Relaxed surfaces of Pt2S3 (R-3m)

Miller indices refer to the conventional cell with roughly a = 3.6 Å, c = 50.9 Å. A slab's termination, or an adsorbate's site, needn't be the most stable one. Unless it was free, the lattice is the bulk crystal's, which may come from another functional.

A (0001) slab (4 Pt and 6 S atoms), relaxed in RPBE:
10
Lattice="3.5722 0 0 -1.7861 3.0936 0 0 0 27.948" pbc="T T F"
S 0 0 4.784
Pt 0 2.062 6.03
S 1.786 1.031 7.276
S 0 0 12.001
Pt 0 2.062 13.067
Pt 1.786 1.031 14.881
S 0 0 15.947
S 0 2.062 20.672
Pt 1.786 1.031 21.918
S 0 0 23.164

A (0001) slab with H added as an adsorbate (1 H, 12 Pt and 18 S atoms), relaxed in RPBE with the first 21 atoms held:
31
Lattice="0 6.1873 0 -5.3584 3.0936 0 0 0 27.948" pbc="T T F"
S 0 0 3.534
S -1.786 3.094 3.534
S -3.572 6.187 3.534
Pt -3.572 2.062 4.78
Pt 0 2.062 4.78
Pt -1.786 5.156 4.78
S -1.786 1.031 6.026
S -3.572 4.125 6.026
S 0 4.125 6.026
S 0 0 10.751
S -1.786 3.094 10.751
S -3.572 6.187 10.751
Pt -3.572 2.062 11.817
Pt 0 2.062 11.817
Pt -1.786 5.156 11.817
Pt -1.786 1.031 13.631
Pt -3.572 4.125 13.631
Pt 0 4.125 13.631
S 0 0 14.697
S -1.786 3.094 14.697
S -3.572 6.187 14.697
S -1.42 5.368 19.244
S -3.329 2.209 19.354
S -5.11 5.294 19.354
Pt -3.262 4.304 20.48
Pt -1.576 1.149 20.605
Pt -5.151 7.342 20.605
S -1.593 3.217 21.812
S -3.369 6.293 21.812
H -4.361 3.669 22.056
S -0.213 6.065 22.166

A (0001) slab with H added as an adsorbate (1 H, 12 Pt and 18 S atoms), relaxed in RPBE with the first 21 atoms held:
31
Lattice="0 6.1873 0 -5.3584 3.0936 0 0 0 27.948" pbc="T T F"
S 0 0 3.534
S -1.786 3.094 3.534
S -3.572 6.187 3.534
Pt -3.572 2.062 4.78
Pt 0 2.062 4.78
Pt -1.786 5.156 4.78
S -1.786 1.031 6.026
S -3.572 4.125 6.026
S 0 4.125 6.026
S 0 0 10.751
S -1.786 3.094 10.751
S -3.572 6.187 10.751
Pt -3.572 2.062 11.817
Pt 0 2.062 11.817
Pt -1.786 5.156 11.817
Pt -1.786 1.031 13.631
Pt -3.572 4.125 13.631
Pt 0 4.125 13.631
S 0 0 14.697
S -1.786 3.094 14.697
S -3.572 6.187 14.697
S 0 2.034 19.377
S -3.597 2.077 19.377
S -1.761 5.17 19.377
Pt -1.829 1.056 20.652
Pt -3.529 4.15 20.652
Pt 0 4.075 20.652
S 0 0 21.839
S -1.786 3.094 21.918
S -3.572 6.187 21.918
H 0 0 23.219

A (0001) slab (12 Pt and 18 S atoms), relaxed in RPBE with the first 21 atoms held:
30
Lattice="0 6.1873 0 -5.3584 3.0936 0 0 0 27.948" pbc="T T F"
S 0 0 3.534
S -1.786 3.094 3.534
S -3.572 6.187 3.534
Pt -3.572 2.062 4.78
Pt 0 2.062 4.78
Pt -1.786 5.156 4.78
S -1.786 1.031 6.026
S -3.572 4.125 6.026
S 0 4.125 6.026
S 0 0 10.751
S -1.786 3.094 10.751
S -3.572 6.187 10.751
Pt -3.572 2.062 11.817
Pt 0 2.062 11.817
Pt -1.786 5.156 11.817
Pt -1.786 1.031 13.631
Pt -3.572 4.125 13.631
Pt 0 4.125 13.631
S 0 0 14.697
S -1.786 3.094 14.697
S -3.572 6.187 14.697
S -3.375 2.178 19.361
S -5.159 5.27 19.361
S -1.591 5.269 19.361
Pt -1.59 1.145 20.605
Pt -3.376 4.238 20.609
Pt -5.161 7.332 20.605
S -5.165 3.206 21.853
S -1.587 3.205 21.851
S -3.377 6.304 21.851

A (0001) slab with OH added as an adsorbate (1 H, 1 O, 12 Pt and 18 S atoms), relaxed in RPBE with the first 21 atoms held:
32
Lattice="0 6.1873 0 -5.3584 3.0936 0 0 0 27.948" pbc="T T F"
S 0 0 3.534
S -1.786 3.094 3.534
S -3.572 6.187 3.534
Pt -3.572 2.062 4.78
Pt 0 2.062 4.78
Pt -1.786 5.156 4.78
S -1.786 1.031 6.026
S -3.572 4.125 6.026
S 0 4.125 6.026
S 0 0 10.751
S -1.786 3.094 10.751
S -3.572 6.187 10.751
Pt -3.572 2.062 11.817
Pt 0 2.062 11.817
Pt -1.786 5.156 11.817
Pt -1.786 1.031 13.631
Pt -3.572 4.125 13.631
Pt 0 4.125 13.631
S 0 0 14.697
S -1.786 3.094 14.697
S -3.572 6.187 14.697
S -2.277 4.563 19.707
S -0.588 1.392 19.777
S -4.191 7.629 19.8
Pt -4.134 3.51 20.996
Pt -0.621 3.471 21.041
Pt -2.401 6.572 21.027
S -2.411 2.435 22.265
S -4.18 5.534 22.266
S -0.718 5.478 22.357
O -1.359 5.237 23.923
H -2.332 5.381 23.876

A (0001) slab with H added as an adsorbate (1 H, 12 Pt and 18 S atoms), relaxed in r2SCAN with the first 15 atoms held:
31
Lattice="0 6.1873 0 -5.3584 3.0936 0 0 0 27.8979" pbc="T T F"
S 0 0 5.621
S -1.786 3.094 5.621
S -3.572 6.187 5.621
Pt -3.572 2.062 6.845
Pt 0 2.062 6.845
Pt -1.786 5.156 6.845
S -1.786 1.031 8.062
S -3.572 4.125 8.062
S 0 4.125 8.062
S 0 0 10.788
S -1.786 3.094 10.788
S -3.572 6.187 10.788
Pt -3.572 2.062 11.828
Pt 0 2.062 11.828
Pt -1.786 5.156 11.828
Pt -1.785 1.031 13.557
Pt -3.573 4.124 13.557
Pt 0 4.126 13.557
S 0 0 14.623
S -1.786 3.094 14.602
S -3.572 6.187 14.602
S -3.568 2.06 17.112
S 0 2.068 17.112
S -1.791 5.154 17.112
Pt -1.822 1.052 18.36
Pt -3.536 4.146 18.36
Pt 0 4.083 18.36
S 0 0 19.485
S -1.786 3.094 19.61
S -3.572 6.187 19.61
H 0 0 20.843

A (0001) slab with H added as an adsorbate (1 H, 12 Pt and 18 S atoms), relaxed in r2SCAN with the first 15 atoms held:
31
Lattice="0 6.1873 0 -5.3584 3.0936 0 0 0 27.8979" pbc="T T F"
S 0 0 5.621
S -1.786 3.094 5.621
S -3.572 6.187 5.621
Pt -3.572 2.062 6.845
Pt 0 2.062 6.845
Pt -1.786 5.156 6.845
S -1.786 1.031 8.062
S -3.572 4.125 8.062
S 0 4.125 8.062
S 0 0 10.788
S -1.786 3.094 10.788
S -3.572 6.187 10.788
Pt -3.572 2.062 11.828
Pt 0 2.062 11.828
Pt -1.786 5.156 11.828
Pt -3.569 4.123 13.566
Pt -0.001 4.129 13.558
Pt -1.79 7.217 13.558
S -5.357 3.097 14.598
S -1.774 3.087 14.628
S -3.574 6.185 14.598
S -0.237 2.199 17.108
S -3.686 2.148 17.249
S -1.917 5.212 17.249
Pt -1.874 1.085 18.45
Pt -3.761 4.234 18.372
Pt -0.09 4.174 18.45
S -3.657 6.237 19.651
S -0.085 6.235 19.651
H -2.669 3.603 19.833
S -1.455 2.902 19.965

A (0001) slab with O added as an adsorbate (1 O, 12 Pt and 18 S atoms), relaxed in r2SCAN with the first 15 atoms held:
31
Lattice="0 6.1873 0 -5.3584 3.0936 0 0 0 27.8979" pbc="T T F"
S 0 0 5.621
S -1.786 3.094 5.621
S -3.572 6.187 5.621
Pt -3.572 2.062 6.845
Pt 0 2.062 6.845
Pt -1.786 5.156 6.845
S -1.786 1.031 8.062
S -3.572 4.125 8.062
S 0 4.125 8.062
S 0 0 10.788
S -1.786 3.094 10.788
S -3.572 6.187 10.788
Pt -3.572 2.062 11.828
Pt 0 2.062 11.828
Pt -1.786 5.156 11.828
Pt -1.787 1.031 13.565
Pt -3.572 4.125 13.565
Pt 0 4.124 13.565
S 0 0 14.604
S -1.786 3.094 14.608
S -3.572 6.187 14.608
S 0 2.04 17.355
S -3.591 2.074 17.355
S -1.767 5.167 17.355
Pt -1.79 1.034 18.596
Pt -3.568 4.127 18.596
Pt 0 4.12 18.596
S 0 0 19.722
S -1.786 3.094 19.826
S -3.572 6.187 19.826
O 0 0 21.189

A (0001) slab with O added as an adsorbate (1 O, 12 Pt and 18 S atoms), relaxed in r2SCAN with the first 15 atoms held:
31
Lattice="0 6.1873 0 -5.3584 3.0936 0 0 0 27.8979" pbc="T T F"
S 0 0 5.621
S -1.786 3.094 5.621
S -3.572 6.187 5.621
Pt -3.572 2.062 6.845
Pt 0 2.062 6.845
Pt -1.786 5.156 6.845
S -1.786 1.031 8.062
S -3.572 4.125 8.062
S 0 4.125 8.062
S 0 0 10.788
S -1.786 3.094 10.788
S -3.572 6.187 10.788
Pt -3.572 2.062 11.828
Pt 0 2.062 11.828
Pt -1.786 5.156 11.828
Pt -1.787 1.031 13.565
Pt -3.572 4.125 13.563
Pt 0 4.124 13.565
S 0 0 14.602
S -1.786 3.093 14.606
S -3.573 6.188 14.606
S -1.816 5.139 17.34
S -3.597 2.169 17.438
S -5.278 5.081 17.438
Pt -0.016 4.127 18.605
Pt -1.792 7.204 18.605
Pt -3.449 4.196 18.709
S -1.703 3.042 19.864
S -3.576 6.285 19.864
S -0.492 5.903 20.031
O -4.538 3.567 20.342

A (0001) slab with CO added as an adsorbate (1 C, 1 O, 12 Pt and 18 S atoms), relaxed in r2SCAN with the first 15 atoms held:
32
Lattice="0 6.1873 0 -5.3584 3.0936 0 0 0 27.8979" pbc="T T F"
S 0 0 5.621
S -1.786 3.094 5.621
S -3.572 6.187 5.621
Pt -3.572 2.062 6.845
Pt 0 2.062 6.845
Pt -1.786 5.156 6.845
S -1.786 1.031 8.062
S -3.572 4.125 8.062
S 0 4.125 8.062
S 0 0 10.788
S -1.786 3.094 10.788
S -3.572 6.187 10.788
Pt -3.572 2.062 11.828
Pt 0 2.062 11.828
Pt -1.786 5.156 11.828
Pt -1.786 1.031 13.564
Pt -3.572 4.125 13.564
Pt 0 4.125 13.564
S 0 0 14.605
S -1.786 3.094 14.605
S -3.572 6.187 14.605
S -3.572 2.063 17.343
S -5.358 5.156 17.343
S -1.786 5.155 17.343
Pt -1.786 1.032 18.559
Pt -3.571 4.125 18.561
Pt 0 4.124 18.56
S -1.785 3.093 19.785
S -3.572 6.188 19.784
S -0.001 6.187 19.784
C -4.176 4.493 23.013
O -5.117 5.029 23.326

A (0001) slab with N added as an adsorbate (1 N, 12 Pt and 18 S atoms), relaxed in RPBE with the first 21 atoms held:
31
Lattice="0 6.1873 0 -5.3584 3.0936 0 0 0 27.948" pbc="T T F"
S 0 0 3.534
S -1.786 3.094 3.534
S -3.572 6.187 3.534
Pt -3.572 2.062 4.78
Pt 0 2.062 4.78
Pt -1.786 5.156 4.78
S -1.786 1.031 6.026
S -3.572 4.125 6.026
S 0 4.125 6.026
S 0 0 10.751
S -1.786 3.094 10.751
S -3.572 6.187 10.751
Pt -3.572 2.062 11.817
Pt 0 2.062 11.817
Pt -1.786 5.156 11.817
Pt -1.786 1.031 13.631
Pt -3.572 4.125 13.631
Pt 0 4.125 13.631
S 0 0 14.697
S -1.786 3.094 14.697
S -3.572 6.187 14.697
S -1.612 5.257 19.119
S -3.429 2.323 19.257
S -5.061 5.15 19.257
Pt -1.592 1.123 20.408
Pt -5.182 7.34 20.408
Pt -3.264 4.303 20.599
S -1.479 3.149 21.71
S -3.371 6.425 21.71
S -0.273 6.03 21.986
N -4.301 3.704 22.247

A (0001) slab with N added as an adsorbate (1 N, 12 Pt and 18 S atoms), relaxed in RPBE with the first 21 atoms held:
31
Lattice="0 6.1873 0 -5.3584 3.0936 0 0 0 27.948" pbc="T T F"
S 0 0 3.534
S -1.786 3.094 3.534
S -3.572 6.187 3.534
Pt -3.572 2.062 4.78
Pt 0 2.062 4.78
Pt -1.786 5.156 4.78
S -1.786 1.031 6.026
S -3.572 4.125 6.026
S 0 4.125 6.026
S 0 0 10.751
S -1.786 3.094 10.751
S -3.572 6.187 10.751
Pt -3.572 2.062 11.817
Pt 0 2.062 11.817
Pt -1.786 5.156 11.817
Pt -1.786 1.031 13.631
Pt -3.572 4.125 13.631
Pt 0 4.125 13.631
S 0 0 14.697
S -1.786 3.094 14.697
S -3.572 6.187 14.697
S 0 1.997 19.333
S -3.629 2.095 19.333
S -1.729 5.189 19.333
Pt -1.79 1.034 20.609
Pt -3.568 4.127 20.609
Pt 0 4.12 20.609
S -1.786 3.094 21.846
S -3.572 6.187 21.846
S 0 0 21.911
N 0 0 23.414

A (0001) slab with C added as an adsorbate (1 C, 12 Pt and 18 S atoms), relaxed in r2SCAN with the first 15 atoms held:
31
Lattice="0 6.1873 0 -5.3584 3.0936 0 0 0 27.8979" pbc="T T F"
S 0 0 5.621
S -1.786 3.094 5.621
S -3.572 6.187 5.621
Pt -3.572 2.062 6.845
Pt 0 2.062 6.845
Pt -1.786 5.156 6.845
S -1.786 1.031 8.062
S -3.572 4.125 8.062
S 0 4.125 8.062
S 0 0 10.788
S -1.786 3.094 10.788
S -3.572 6.187 10.788
Pt -3.572 2.062 11.828
Pt 0 2.062 11.828
Pt -1.786 5.156 11.828
Pt -1.786 1.031 13.557
Pt -3.572 4.125 13.564
Pt 0 4.125 13.557
S -1.785 3.093 14.609
S -3.572 6.188 14.609
S -0.001 6.187 14.609
S -0.083 2.11 17.199
S -1.703 5.204 17.199
S -3.572 8.154 17.199
Pt -3.572 4.125 18.29
Pt -1.786 1.031 18.457
Pt 0 4.125 18.457
S -5.239 3.163 19.836
S -1.905 3.163 19.836
S -3.572 6.049 19.836
C -3.572 4.125 20.4

A (0001) slab with C added as an adsorbate (1 C, 12 Pt and 18 S atoms), relaxed in r2SCAN with the first 15 atoms held:
31
Lattice="0 6.1873 0 -5.3584 3.0936 0 0 0 27.8979" pbc="T T F"
S 0 0 5.621
S -1.786 3.094 5.621
S -3.572 6.187 5.621
Pt -3.572 2.062 6.845
Pt 0 2.062 6.845
Pt -1.786 5.156 6.845
S -1.786 1.031 8.062
S -3.572 4.125 8.062
S 0 4.125 8.062
S 0 0 10.788
S -1.786 3.094 10.788
S -3.572 6.187 10.788
Pt -3.572 2.062 11.828
Pt 0 2.062 11.828
Pt -1.786 5.156 11.828
Pt -1.786 1.034 13.565
Pt -3.574 4.123 13.564
Pt -5.358 7.219 13.566
S -0.002 0.002 14.606
S -1.787 3.096 14.608
S -3.568 6.184 14.601
S -3.618 2.106 17.291
S -0.016 2.175 17.273
S -1.889 5.27 17.458
Pt -1.819 1.205 18.601
Pt -3.69 4.175 18.609
Pt -0.095 4.252 18.579
S -0.107 0.09 19.811
S -1.828 3.241 19.826
C -4.211 5.524 19.94
S -3.472 6.936 20.173

A (0001) slab with CH3 added as an adsorbate (1 C, 3 H, 12 Pt and 18 S atoms), relaxed in r2SCAN with the first 15 atoms held:
34
Lattice="0 6.1873 0 -5.3584 3.0936 0 0 0 27.8979" pbc="T T F"
S 0 0 5.621
S -1.786 3.094 5.621
S -3.572 6.187 5.621
Pt -3.572 2.062 6.845
Pt 0 2.062 6.845
Pt -1.786 5.156 6.845
S -1.786 1.031 8.062
S -3.572 4.125 8.062
S 0 4.125 8.062
S 0 0 10.788
S -1.786 3.094 10.788
S -3.572 6.187 10.788
Pt -3.572 2.062 11.828
Pt 0 2.062 11.828
Pt -1.786 5.156 11.828
Pt -1.786 1.031 13.555
Pt -3.572 4.125 13.555
Pt 0 4.125 13.555
S 0 0 14.616
S -1.786 3.094 14.604
S -3.572 6.187 14.605
S -3.566 2.059 17.111
S 0 2.07 17.111
S -1.793 5.153 17.111
Pt -1.815 1.048 18.361
Pt -3.543 4.141 18.361
Pt 0 4.091 18.361
S 0 0 19.466
S -1.786 3.094 19.618
S -3.572 6.187 19.618
C 0 0 21.268
H -5.319 4.128 21.603
H -0.915 5.704 21.603
H -4.482 8.73 21.603

A (0001) slab with S added as an adsorbate (12 Pt and 19 S atoms), relaxed in r2SCAN with the first 15 atoms held:
31
Lattice="0 6.1873 0 -5.3584 3.0936 0 0 0 27.8979" pbc="T T F"
S 0 0 5.621
S -1.786 3.094 5.621
S -3.572 6.187 5.621
Pt -3.572 2.062 6.845
Pt 0 2.062 6.845
Pt -1.786 5.156 6.845
S -1.786 1.031 8.062
S -3.572 4.125 8.062
S 0 4.125 8.062
S 0 0 10.788
S -1.786 3.094 10.788
S -3.572 6.187 10.788
Pt -3.572 2.062 11.828
Pt 0 2.062 11.828
Pt -1.786 5.156 11.828
Pt -1.786 1.031 13.564
Pt -3.572 4.125 13.564
Pt 0 4.125 13.564
S 0 0 14.608
S -1.786 3.094 14.604
S -3.572 6.187 14.604
S 0 2.043 17.352
S -3.589 2.072 17.352
S -1.769 5.166 17.352
Pt -1.794 1.036 18.584
Pt -3.564 4.129 18.584
Pt 0 4.116 18.584
S 0 0 19.763
S -1.786 3.094 19.813
S -3.572 6.187 19.813
S 0 0 21.682

A (0001) slab with OH added as an adsorbate (1 H, 1 O, 12 Pt and 18 S atoms), relaxed in r2SCAN with the first 15 atoms held:
32
Lattice="0 6.1873 0 -5.3584 3.0936 0 0 0 27.8979" pbc="T T F"
S 0 0 5.621
S -1.786 3.094 5.621
S -3.572 6.187 5.621
Pt -3.572 2.062 6.845
Pt 0 2.062 6.845
Pt -1.786 5.156 6.845
S -1.786 1.031 8.062
S -3.572 4.125 8.062
S 0 4.125 8.062
S 0 0 10.788
S -1.786 3.094 10.788
S -3.572 6.187 10.788
Pt -3.572 2.062 11.828
Pt 0 2.062 11.828
Pt -1.786 5.156 11.828
Pt -3.572 4.124 13.557
Pt 0 4.123 13.557
Pt -1.788 7.218 13.555
S -1.786 3.092 14.605
S -3.572 6.186 14.605
S -0.002 6.188 14.61
S -5.344 5.139 17.124
S -1.773 5.136 17.125
S -3.582 8.244 17.145
Pt -3.543 4.134 18.393
Pt -0.002 4.078 18.394
Pt -1.806 7.219 18.364
S -0.011 6.184 19.474
S -1.779 3.068 19.637
S -3.556 6.177 19.636
O -0.126 6.251 21.116
H -0.942 6.73 21.335
